Relaxed surfaces of Ge7Se12Cl4 (P-4)

Miller indices refer to the conventional cell with roughly a = 5.6 Å, c = 19.4 Å. A slab's termination, or an adsorbate's site, needn't be the most stable one. Unless it was free, the lattice is the bulk crystal's, which may come from another functional.

A (001) slab (4 Cl, 7 Ge and 12 Se atoms), relaxed in r2SCAN+rVV10:
23
Lattice="5.5639 0 0 0 5.5639 0 0 0 31.0577" pbc="T T F"
Cl 1.124 1.471 6.762
Cl 4.44 4.093 6.762
Ge 0 2.782 8.025
Se 4.163 1.321 9.222
Se 1.401 4.243 9.222
Ge 2.782 2.782 10.472
Se 1.341 1.397 11.741
Se 4.223 4.167 11.741
Ge 2.782 0 12.999
Se 4.172 1.439 14.265
Se 1.392 4.125 14.265
Ge 0 0 15.529
Se 1.439 1.392 16.793
Se 4.125 4.172 16.793
Ge 0 2.782 18.059
Se 4.167 1.341 19.316
Se 1.397 4.223 19.316
Ge 2.782 2.782 20.586
Se 1.321 1.401 21.836
Se 4.243 4.163 21.836
Ge 2.782 0 23.033
Cl 4.093 1.124 24.295
Cl 1.471 4.44 24.295

A (001) slab (8 Cl, 14 Ge and 24 Se atoms), relaxed in r2SCAN+rVV10 with the first 24 atoms held:
46
Lattice="5.5639 0 0 0 5.5639 0 0 0 50.5822" pbc="T T F"
Ge 0 0 15.529
Se 1.445 1.391 16.763
Se 4.119 4.173 16.763
Ge 0 2.782 17.998
Se 4.165 1.337 19.224
Se 1.399 4.227 19.224
Ge 2.782 2.782 20.468
Se 1.316 1.399 21.691
Se 4.248 4.165 21.691
Ge 2.782 0 22.863
Cl 4.075 1.154 24.108
Cl 1.489 4.41 24.108
Cl 1.154 1.489 26.475
Cl 4.41 4.075 26.475
Ge 0 2.782 27.719
Se 4.165 1.316 28.892
Se 1.399 4.248 28.892
Ge 2.782 2.782 30.114
Se 1.337 1.399 31.359
Se 4.227 4.165 31.359
Ge 2.782 0 32.584
Se 4.173 1.445 33.819
Se 1.391 4.119 33.819
Ge 0 0 35.053
Cl 1.132 1.47 6.757
Cl 4.432 4.094 6.757
Ge 0 2.782 8.014
Se 4.163 1.323 9.212
Se 1.401 4.241 9.212
Ge 2.782 2.782 10.465
Se 1.341 1.398 11.733
Se 4.223 4.166 11.733
Ge 2.782 0 12.989
Se 4.178 1.438 14.252
Se 1.386 4.126 14.252
Se 1.438 1.386 36.33
Se 4.126 4.178 36.33
Ge 0 2.782 37.593
Se 4.166 1.341 38.849
Se 1.398 4.223 38.849
Ge 2.782 2.782 40.118
Se 1.323 1.401 41.371
Se 4.241 4.163 41.371
Ge 2.782 0 42.568
Cl 4.094 1.132 43.826
Cl 1.47 4.432 43.826
